Relaxed surfaces of NbInCrO7 (Pca21)

Miller indices refer to the conventional cell with roughly a = 5.7 Å, b = 16.8 Å, c = 5.1 Å. A slab's termination, or an adsorbate's site, needn't be the most stable one. Unless it was free, the lattice is the bulk crystal's, which may come from another functional.

A (010) slab (4 Cr, 4 In, 4 Nb and 28 O atoms), relaxed in r2SCAN+rVV10:
40
Lattice="5.0972 0 0 0 5.7369 0 0 0 28.6467" pbc="T T F"
O 2.804 3.675 7.39
O 0.255 4.93 7.39
O 2.232 0.715 7.486
O 4.78 2.154 7.486
Cr 3.791 2.962 8.38
Cr 1.242 5.643 8.38
O 0.4 0.927 9.566
O 2.949 1.942 9.566
O 4.674 3.908 9.602
O 2.126 4.697 9.602
In 3.76 0.083 10.424
In 1.211 2.785 10.424
O 2.202 0.723 11.91
O 4.75 2.146 11.91
O 2.264 3.696 12.154
O 4.812 4.909 12.154
Nb 3.903 3.226 13.059
Nb 1.355 5.379 13.059
O 0.474 3.608 14.247
O 3.023 4.998 14.247
O 0.474 0.739 14.4
O 3.023 2.129 14.4
Nb 3.903 0.358 15.587
Nb 1.355 2.511 15.587
O 2.264 0.828 16.493
O 4.812 2.041 16.493
O 2.202 3.591 16.737
O 4.75 5.014 16.737
In 3.76 2.952 18.223
In 1.211 5.654 18.223
O 4.674 1.039 19.045
O 2.126 1.829 19.045
O 0.4 3.795 19.081
O 2.949 4.81 19.081
Cr 3.791 0.094 20.267
Cr 1.242 2.775 20.267
O 2.232 3.583 21.161
O 4.78 5.022 21.161
O 2.804 0.806 21.256
O 0.255 2.062 21.256

A (010) slab (8 Cr, 8 In, 8 Nb and 56 O atoms), relaxed in r2SCAN+rVV10 with the first 44 atoms held:
80
Lattice="5.0972 0 0 0 5.7369 0 0 0 45.2032" pbc="T T F"
O 0.473 3.608 14.247
O 3.021 4.998 14.247
O 0.473 0.739 14.4
O 3.021 2.129 14.4
Nb 3.902 0.358 15.587
Nb 1.353 2.511 15.587
O 2.262 0.828 16.491
O 4.81 2.04 16.491
O 2.199 3.593 16.736
O 4.748 5.012 16.736
In 3.759 2.954 18.221
In 1.21 5.651 18.221
O 4.678 1.041 19.043
O 2.13 1.827 19.043
O 0.401 3.791 19.077
O 2.95 4.815 19.077
Cr 3.791 0.098 20.263
Cr 1.243 2.771 20.263
O 2.228 3.589 21.152
O 4.777 5.016 21.152
O 2.81 0.814 21.257
O 0.261 2.054 21.257
O 2.81 3.683 23.946
O 0.261 4.923 23.946
O 2.228 0.721 24.051
O 4.777 2.148 24.051
Cr 3.791 2.966 24.94
Cr 1.243 5.639 24.94
O 0.401 0.922 26.126
O 2.95 1.946 26.126
O 4.678 3.91 26.16
O 2.13 4.696 26.16
In 3.759 0.086 26.983
In 1.21 2.783 26.983
O 2.199 0.725 28.467
O 4.748 2.144 28.467
O 2.262 3.696 28.712
O 4.81 4.909 28.712
Nb 3.902 3.226 29.616
Nb 1.353 5.379 29.616
O 0.473 3.608 30.804
O 3.021 4.998 30.804
O 0.473 0.739 30.956
O 3.021 2.129 30.956
O 2.804 3.675 7.39
O 0.255 4.93 7.39
O 2.232 0.715 7.486
O 4.78 2.154 7.486
Cr 3.791 2.962 8.38
Cr 1.242 5.643 8.38
O 0.4 0.927 9.566
O 2.949 1.942 9.566
O 4.674 3.908 9.602
O 2.126 4.697 9.602
In 3.76 0.083 10.424
In 1.211 2.785 10.424
O 2.202 0.723 11.91
O 4.75 2.146 11.91
O 2.264 3.696 12.154
O 4.812 4.909 12.154
Nb 3.903 3.226 13.059
Nb 1.355 5.379 13.059
Nb 3.903 0.358 32.144
Nb 1.355 2.511 32.144
O 2.264 0.828 33.049
O 4.812 2.041 33.049
O 2.202 3.591 33.293
O 4.75 5.014 33.293
In 3.76 2.952 34.779
In 1.211 5.654 34.779
O 4.674 1.039 35.602
O 2.126 1.829 35.602
O 0.4 3.795 35.637
O 2.949 4.81 35.637
Cr 3.791 0.094 36.823
Cr 1.242 2.775 36.823
O 2.232 3.583 37.717
O 4.78 5.022 37.717
O 2.804 0.806 37.813
O 0.255 2.062 37.813
